Relaxed structures: amorphous B37Si32Y31 oxide

A learned potential made each cell by melting and quenching, and DFT then relaxed it at 0 K.

A cell of the glass, with its volume free (B14O63Si12Y12), relaxed in r2SCAN+rVV10:
101
Lattice="10.7236 0 0 0 10.7236 0 0 0 10.7236" pbc="T T T"
O 4.828 1.939 0.116
O 5.311 6.309 0.278
B 6.009 2.501 0.442
Si 6.934 6.477 0.369
O 5.976 10.024 0.362
O 2.158 3.134 0.493
O 1.287 9.861 0.542
O 9.159 10.357 0.582
Y 2.028 5.801 0.786
O 7.679 5.116 0.997
O 10.526 1.84 1.225
O 7.391 7.718 1.242
B 1.221 8.775 1.363
Si 0.854 3.04 1.511
O 0.2 4.539 1.517
O 5.963 3.305 1.641
O 0.062 8.005 1.591
Si 9.567 0.62 1.75
O 2.321 8.243 1.99
Si 5.726 9.963 1.951
O 3.563 5.084 2.231
O 4.603 8.734 2.215
Y 3.795 2.659 2.256
Si 6.978 4.418 2.291
O 4.888 0.552 2.549
O 8.287 1.313 2.477
B 3.331 9.016 2.576
B 10.469 7.36 2.751
O 1.64 2.589 2.866
O 6.97 9.695 2.884
O 6.12 5.65 2.965
O 9.291 6.606 2.954
O 10.449 10.57 2.963
O 8.017 3.793 3.315
O 2.99 10.07 3.383
Si 4.531 5.365 3.501
B 4.193 0.208 3.839
Si 8.208 2.216 3.814
Y 7.368 7.88 3.762
O 0.499 7.221 3.894
O 4.653 3.901 4.165
B 10.179 9.865 4.159
O 3.674 1.448 4.343
O 9.781 2.211 4.34
Y 1.499 1.025 4.375
O 4.092 6.596 4.44
O 0.015 4.752 4.542
Si 10.022 6.175 4.469
O 9.116 9.111 4.493
O 7.058 1.873 4.839
O 4.974 10.185 4.761
O 0.44 9.997 5.113
Si 10.541 3.313 5.283
O 8.916 6.565 5.548
O 6.135 7.058 5.572
B 4.749 7.189 5.553
Y 5.249 2.529 5.777
O 1.171 2.644 5.767
B 5.463 10.384 6.008
O 6.588 9.635 6.323
O 9.404 3.679 6.393
O 3.99 7.84 6.468
O 0.606 7.215 6.795
Y 10.004 9.083 6.755
O 5.004 0.581 6.922
B 1.445 6.306 7.03
O 6.53 3.97 7.119
O 2.277 5.422 7.347
Y 7.486 6.108 7.276
O 9.986 0.409 7.428
B 6.792 9.023 7.516
B 9.709 3.823 7.701
O 8.043 8.463 7.734
O 4.139 3.282 7.814
O 5.239 5.954 7.987
Si 5.331 4.329 8.136
O 0.042 3 8.181
O 9.049 4.734 8.413
Y 3.89 7.612 8.536
O 5.844 8.907 8.526
Si 10.395 1.416 8.563
O 0.671 9.193 8.783
Y 2.151 3.652 8.93
O 7.352 0.403 9.115
Y 5.121 0.321 9.251
O 1.114 0.992 9.295
O 3.182 9.957 9.318
B 0.62 7.926 9.485
O 9.21 1.82 9.582
O 7.592 6.618 9.637
Si 1.637 10.198 9.682
B 7.913 1.443 9.766
O 5.67 4.277 9.774
O 0.868 5.064 9.781
O 10.111 7.48 9.752
O 1.853 7.495 9.901
O 3.512 5.272 9.956
Y 7.92 9.061 10.176
B 4.821 5.25 10.275
Y 9.633 5.398 10.388
O 7.244 2.285 10.642

A cell of the glass, with its volume free (B14O63Si12Y12), relaxed in r2SCAN+rVV10:
101
Lattice="10.9957 0 0 0 10.9957 0 0 0 10.9957" pbc="T T T"
O 9.678 5.08 0.191
O 1.219 6.322 0.206
Y 8.004 0.468 0.279
O 7.691 4.301 0.258
O 5.603 6.076 0.3
B 0.556 7.507 0.378
O 3.451 10.238 0.49
B 4.371 2.738 0.996
Y 6.54 8.022 0.963
B 0.986 1.864 1.053
O 8.931 2.155 1.237
O 5.402 3.617 1.167
B 8.659 4.993 1.237
O 3.004 7.98 1.195
B 3.733 9.077 1.345
O 10.594 7.704 1.412
O 0.835 0.552 1.522
O 8.244 6.325 1.653
O 0.639 2.966 1.766
O 3.652 2.272 2.032
O 4.787 9.148 2.248
B 9.102 2.848 2.328
Si 9.344 7.354 2.344
O 7.593 10.897 2.294
O 8.913 4.241 2.443
O 8.167 8.474 2.632
Si 8.245 9.976 3.39
Y 0.323 0.882 3.582
O 9.419 2.201 3.563
Si 3.774 2.17 3.651
O 9.838 10.128 3.725
O 9.893 6.955 3.81
O 4.302 0.745 4.069
O 2.162 2.34 4.113
O 2.47 7.78 4.221
O 4.544 3.446 4.285
Y 3.753 9.729 4.269
O 1.652 10.329 4.312
O 6.995 2.714 4.389
Y 0.358 8.608 4.637
O 7.303 9.846 4.74
Si 8.495 2.392 4.922
Y 8.573 5.527 4.927
Si 5.88 3.614 5.173
O 6.449 5.156 5.25
B 1.827 2.553 5.427
B 2.46 7.165 5.429
O 8.503 0.956 5.632
O 9.06 3.662 5.711
O 0.568 2.01 5.777
O 3.653 6.789 6.039
Si 7.445 10.789 6.092
O 1.287 7.184 6.151
O 2.624 3.119 6.334
O 10.441 9.103 6.63
O 6.122 0.335 6.762
O 5.798 3.255 6.762
O 3.78 9.24 6.82
O 3.171 0.912 6.976
O 8.418 6.33 6.966
B 0.293 1.957 7.166
O 8.211 9.895 7.218
Si 4.026 7.624 7.388
B 2.662 2.245 7.495
B 9.426 9.386 7.468
O 10.03 1.757 7.602
Y 6.411 5.234 7.638
Si 3.153 10.497 7.737
O 5.437 7.112 7.89
O 1.312 2.091 8.04
Y 0.786 7.981 8.204
Y 5.695 1.669 8.416
O 1.728 10.091 8.359
O 3.563 2.724 8.51
Si 9.072 6.218 8.451
O 10.641 6.19 8.607
O 2.936 7.451 8.587
O 9.662 9.041 8.821
O 8.348 4.849 8.995
O 4.191 10.758 8.972
O 7.802 1.676 9.141
Si 9.407 1.785 9.1
O 5.763 4.102 9.477
O 8.284 7.274 9.475
B 8.675 8.566 9.717
B 3.45 3.223 9.794
O 9.779 3.216 9.844
O 9.984 0.565 10
B 8.89 4.298 10.21
O 2.891 4.416 10.163
O 5.157 8.689 10.447
Si 4.737 10.258 10.433
Y 1.039 10.783 10.407
O 0.74 8.547 10.511
O 5.919 0.311 10.644
Y 3.436 6.662 10.588
O 1.382 1.988 10.737
O 4.045 2.368 10.706
O 8.16 9.209 10.78
Y 0.713 4.161 10.857
Si 6.064 4.544 10.992

A cell of the glass, with its volume free (B14O63Si12Y12), relaxed in r2SCAN+rVV10:
101
Lattice="10.7401 0 0 0 10.7401 0 0 0 10.7401" pbc="T T T"
O 5.164 2.038 0.042
B 5.789 3.235 0.124
O 8.2 8.454 0.247
O 0.059 4.822 0.252
B 10.136 6.13 0.505
O 0.398 7.106 0.505
O 5.979 10.47 0.47
O 5.641 6.426 0.617
O 8.692 1.268 0.723
B 9.708 0.392 0.81
Si 4.026 6.422 0.77
Y 3.311 1.242 0.991
Y 0.958 9.164 1.004
O 6.674 3.501 1.146
O 3.355 5.13 1.395
Y 6.31 8.458 1.352
O 9.047 6.014 1.512
O 3.676 7.814 1.569
O 2.377 2.999 1.744
Y 6.779 1.3 1.845
O 10.269 10.677 2.047
B 2.493 4.265 2.093
O 2.656 10.128 2.318
O 4.811 1.692 2.766
Si 3.601 8.936 2.829
Si 8.463 6.412 2.976
O 7.203 7.383 3.044
O 0.902 8.134 2.959
O 5.172 9.361 2.986
O 1.781 4.843 3.158
B 10.238 0.46 3.326
O 7.562 10.592 3.363
O 8.076 4.976 3.63
O 10.456 1.704 3.699
B 0.317 7.336 3.773
O 9.65 7.115 3.88
Si 4.686 2.312 4.241
O 4.872 3.923 4.25
O 3.433 8.194 4.258
O 9.967 10.25 4.387
Si 1.72 5.198 4.709
Si 8.334 10.248 4.712
O 3.204 1.924 4.84
B 8.248 4.373 4.82
O 0.923 6.667 4.885
Y 5.742 8.288 4.91
O 7.781 3.153 5.078
O 5.82 1.593 5.201
O 3.118 5.468 5.408
O 5.634 6.23 5.44
O 0.784 4.12 5.543
O 7.932 8.869 5.493
Si 4.678 4.932 5.558
O 1.942 0.099 5.691
O 8.284 0.766 5.799
B 2.999 0.952 5.786
Y 0.063 1.32 5.803
O 9.022 5.029 5.79
Si 7.163 1.978 6.037
Y 2.491 8.515 6.143
Y 9.425 7.301 6.211
O 4.664 9.407 6.565
Si 10.327 4.379 6.656
O 0.314 8.669 6.651
O 3.825 0.939 6.883
O 4.76 4.031 6.869
O 10.015 2.914 7.214
O 10.553 5.739 7.497
B 4.207 10.393 7.521
O 7.025 2.229 7.605
O 10.42 0.221 7.766
O 2.701 6.968 7.799
Si 10.68 9.42 8.056
O 2.946 9.783 8.071
O 5.03 6.767 8.319
Y 4.725 2.552 8.379
O 9.363 8.483 8.395
O 5.033 0.166 8.627
B 3.71 6.805 8.661
O 7.301 7.05 8.809
O 1.863 4.185 8.878
B 5.995 7.505 8.884
Y 9.007 1.491 9.048
O 7.608 10.591 9.071
Y 1.129 6.128 9.249
O 1.078 8.942 9.152
B 2.313 9.704 9.258
B 1.717 2.991 9.501
O 2.724 2.098 9.617
Si 8.583 7.775 9.63
O 5.725 8.638 9.586
Si 6.162 10.255 9.596
O 5.734 4.071 9.765
O 9.353 6.355 9.93
O 0.392 2.678 10
O 8.966 3.608 10.002
O 3.324 6.642 10.012
B 10.27 3.708 10.366
O 2.64 10.106 10.473
O 10.309 10.574 10.487
Y 7.438 5.119 10.604

A cell of the glass, with its volume free (B14O63Si12Y12), relaxed in r2SCAN+rVV10:
101
Lattice="10.8075 0 0 0 10.8075 0 0 0 10.8075" pbc="T T T"
O 2.03 0.484 0.063
B 8.342 4.081 0.081
O 3.422 9.328 0.1
Si 5.897 5.686 0.155
B 0.813 1.133 0.289
O 7.734 8.646 0.362
O 7.405 5.121 0.484
O 5.339 1.048 0.601
B 2.459 10.114 0.676
O 9.352 3.903 0.923
O 9.83 7.071 1.021
O 10.771 0.711 1.24
O 3.268 2.833 1.274
O 2.101 5.251 1.414
O 5.085 6.003 1.506
Si 8.688 8.164 1.578
Y 3.17 7.6 1.699
O 1.995 9.664 1.862
Si 2.556 3.902 2.232
O 9.491 9.405 2.155
Si 9.927 0.134 2.483
Y 9.283 5.296 2.498
O 8.579 1.018 2.578
O 7.901 7.192 2.569
Y 4.633 1.599 2.674
O 4.874 8.247 2.902
O 1.273 3.375 3.107
O 3.771 4.187 3.309
O 1.652 7.602 3.312
O 6.433 2.255 3.483
B 5.114 9.467 3.451
O 4.151 10.433 3.456
Y 6.057 6.394 3.653
Si 7.934 1.82 3.836
O 10.783 0.148 3.865
O 8.886 3.227 3.992
O 0.015 5.962 4.026
B 0.571 7.211 4.017
O 6.345 9.783 3.994
O 2.637 1.643 4.052
B 1.514 2.432 4.13
Y 1.95 9.921 4.058
O 7.824 5.244 4.217
O 3.618 6.316 4.748
B 8.444 4.24 4.843
Si 3.881 4.699 4.863
O 0.082 8.256 4.856
O 8.54 8.797 4.961
O 8.225 1.06 5.208
O 0.77 2.467 5.287
O 5.395 4.615 5.345
Si 6.961 8.988 5.293
O 6.271 7.563 5.399
B 9.787 8.876 5.438
O 3.036 8.625 5.691
O 2.773 4.047 5.802
Y 0.53 4.731 6.047
O 8.938 4.315 6.124
Y 10.07 0.974 6.169
Si 3.159 7.064 6.156
O 2.177 10.729 6.248
O 5.209 1.045 6.514
Y 3.044 1.917 6.476
O 1.691 6.541 6.595
O 10.084 9.563 6.588
O 6.584 9.879 6.623
B 2.847 9.612 6.825
B 5.38 10.497 6.786
B 8.759 5.495 7.004
O 9.888 6.244 7.041
O 4.3 9.823 7.308
O 4.2 6.752 7.378
Y 5.658 5.009 7.553
B 5.634 1.9 7.693
O 6.975 2.308 7.749
O 4.694 3.002 7.731
O 7.628 5.677 7.652
Y 0.283 7.964 7.744
O 0.404 3.713 7.927
O 2.232 8.961 7.957
O 9.482 1.555 8.13
O 2.358 1.998 8.543
O 5.254 1.045 8.918
Si 8.161 2.027 8.861
Si 1.178 2.974 9.074
Y 4.014 8.33 9.067
O 8.121 3.42 9.719
O 2.203 4.145 9.802
O 10.418 8.136 9.77
O 7.641 0.845 9.91
O 5.185 4.702 9.882
O 5.963 9.55 9.936
Y 4.039 2.657 9.966
Si 6.121 0.4 10.153
O 6.003 7.228 10.18
O 0.492 2.234 10.345
O 0.384 5.943 10.287
O 2.891 6.766 10.324
B 6.624 8.443 10.463
Si 1.908 5.53 10.578
B 10.478 7.107 10.584

A cell of the glass, with its volume free (B15O65Si13Y11), relaxed in r2SCAN+rVV10:
104
Lattice="11.0298 0 0 0 11.0298 0 0 0 11.0298" pbc="T T T"
O 6.405 3.15 0.004
O 1.95 7.752 0.076
Y 4.131 2.41 0.197
O 3.355 4.613 0.443
O 4.559 8.704 0.377
O 8.568 6.725 0.588
O 8.939 10.356 0.636
B 7.887 0.247 0.752
O 9.359 4.117 0.881
O 10.847 0.806 1.109
O 6.89 8.228 1.271
O 0.131 9.198 1.339
O 4.401 0.767 1.472
Y 0.296 2.923 1.537
Si 1.64 8.647 1.453
B 7.828 7.288 1.586
O 2.451 2.843 1.653
Si 5.346 8.36 1.741
B 2.805 4.253 1.77
O 2.576 9.905 1.823
Si 10.224 10.458 1.751
O 7.566 0.896 1.862
O 6.306 4.915 1.944
Y 7.637 3.246 2.001
O 1.459 4.948 2.079
O 4.738 6.996 2.312
Si 3.86 10.689 2.476
O 1.793 7.571 2.653
O 3.748 4.575 2.808
Si 5.086 5.48 2.789
O 10.474 6.362 2.762
O 5.053 9.582 2.765
O 7.99 7.017 2.913
Si 1.034 6.2 3.02
O 9.745 2.597 3.169
O 9.748 10.466 3.246
Si 9.155 6.243 3.696
O 8.835 4.636 3.841
O 6.966 2.565 3.924
O 3.445 0.211 3.978
B 9.859 3.671 3.989
Y 8.098 0.434 4.189
O 5.537 5.626 4.362
O 1.191 6.035 4.641
B 5.927 2.392 4.705
O 10.992 3.902 4.724
O 5.665 1.069 5.077
O 9.326 6.878 5.139
O 5.142 3.392 5.263
O 7.393 9.758 5.35
Si 4.187 0.425 5.399
B 5.397 4.797 5.39
B 0.661 4.903 5.471
O 8.762 1.452 5.941
O 3.553 7.783 6.141
O 1.846 4.456 6.192
B 4.532 8.661 6.227
O 4.327 10.058 6.231
B 7.057 8.947 6.301
O 3.551 1.417 6.527
B 9.649 6.459 6.454
O 5.845 8.238 6.484
O 10.868 5.553 6.555
Y 1.57 7.338 6.634
O 5.452 5.175 6.681
O 10.161 7.723 7.144
O 1.388 9.491 7.125
O 8.62 5.806 7.2
Si 8.101 1.754 7.344
O 7.908 8.463 7.348
O 7.116 3.033 7.423
B 2.033 4.075 7.468
B 9.258 8.69 7.473
Y 4.971 3.084 7.589
O 7.257 0.46 7.928
Y 6.66 6.395 7.933
O 9.75 9.86 8.016
O 3.173 4.383 8.127
O 1.028 3.395 8.186
Y 9.83 4.261 8.212
Y 2.908 0.208 8.261
Si 0.346 9.76 8.301
O 9.267 2.12 8.462
O 0.718 0.19 8.9
O 1.884 6.945 8.863
O 5.054 1.213 9.212
O 3.506 9.469 9.176
Si 6.42 0.308 9.297
O 5.502 4.558 9.338
O 5.147 7.338 9.284
B 1.331 2.695 9.406
O 0.441 8.72 9.544
O 6.107 9.774 9.516
O 2.554 2.11 9.551
O 10.227 5.546 9.846
Y 3.59 5.814 9.794
B 1.413 7.806 9.823
Si 4.816 8.841 9.821
O 7.74 4.9 9.922
Y 9.998 0.82 10.017
B 6.542 4.157 10.162
O 0.294 2.664 10.279
O 7.497 0.68 10.493
Si 9.061 5.359 10.912

A cell of the glass, with its volume free (B14O63Si12Y12), relaxed in r2SCAN+rVV10:
101
Lattice="10.7692 0 0 0 10.7692 0 0 0 10.7692" pbc="T T T"
O 9.912 8.067 0.238
O 1.886 9.596 0.377
Si 4.504 2.456 0.455
O 10.428 0.219 0.58
Y 8.515 10.103 0.555
O 5.923 3.13 0.904
O 3.283 3.493 0.877
O 9.248 4.084 0.98
O 4.436 1.011 1.14
Si 10.668 4.788 1.078
Si 4.89 10.225 1.326
Si 0.985 10.625 1.327
B 9.81 7.445 1.44
Y 4.805 5.374 1.617
O 6.451 10.045 1.625
O 0.99 3.808 1.719
O 10.617 6.334 1.703
O 1.844 1.168 1.764
O 4.775 7.411 2.01
Y 7.9 2.956 2.118
B 2.355 3.904 2.102
O 8.999 8.067 2.37
O 2.775 5.178 2.512
O 6.923 4.908 2.555
O 8.468 0.623 2.707
O 4.091 9.725 2.692
O 0.789 9.759 2.709
B 2.214 1.652 3.006
O 2.712 2.908 3.142
Si 4.33 8.186 3.307
B 6.229 4.392 3.631
O 9.783 2.513 3.775
B 8.998 7.892 3.791
O 5.026 4.964 3.905
Y 6.757 10.14 3.966
O 2.048 0.886 4.128
Si 9.22 1.008 4.099
O 6.65 3.134 4.08
O 3.049 7.51 4.112
Si 1.074 10.368 4.191
O 9.46 6.735 4.303
O 5.49 8.298 4.447
O 8.555 8.953 4.49
Y 2.945 4.845 4.691
O 10.412 0.11 4.773
O 0.927 4.223 4.864
Si 10.282 3.557 4.999
B 2.138 7.964 5.04
O 9.001 4.519 5.088
O 1.748 9.256 5.105
O 5.143 0.476 5.181
O 8.032 0.877 5.195
B 8.986 5.925 5.4
O 7.604 6.256 5.784
O 1.622 7.01 5.878
Y 6.22 2.242 6.046
B 5.549 8.59 5.977
O 4.149 3.502 6.1
O 6.686 9.392 6.158
B 4.422 10.624 6.16
O 10.273 2.545 6.294
O 4.316 9.258 6.352
O 9.926 6.081 6.585
B 7.099 7.045 6.712
Y 8.719 9.904 6.726
O 5.707 7.313 6.804
Si 0.294 7.242 6.899
O 10.516 8.718 6.907
O 3.863 0.666 7.13
O 1.55 1.056 7.202
B 4.605 4.207 7.16
O 5.922 4.006 7.54
Si 0.262 1.957 7.591
O 7.947 7.681 7.644
O 7.293 1.168 7.743
B 2.703 0.689 7.822
O 3.776 5.089 7.863
O 9.899 0.935 8.259
O 0.745 6.632 8.341
O 0.748 3.214 8.486
O 8.619 3.18 8.646
Y 9.901 4.922 8.562
Si 8.445 1.558 8.798
Y 4.394 7.004 8.835
B 7.655 8.34 8.826
O 2.772 8.491 9.02
O 8.197 9.516 9.094
O 2.693 0.404 9.181
Y 6.649 3.626 9.544
Y 2.528 4.142 9.541
O 4.446 2.714 9.624
O 8.027 5.61 9.581
O 6.751 7.689 9.692
B 6.942 6.314 9.895
Si 2.99 9.784 9.938
O 5.771 5.663 10.228
O 7.97 1.352 10.343
O 0.473 5.128 10.338
O 3.082 6.092 10.329
Y 1.227 7.309 10.337
O 4.445 9.585 10.649
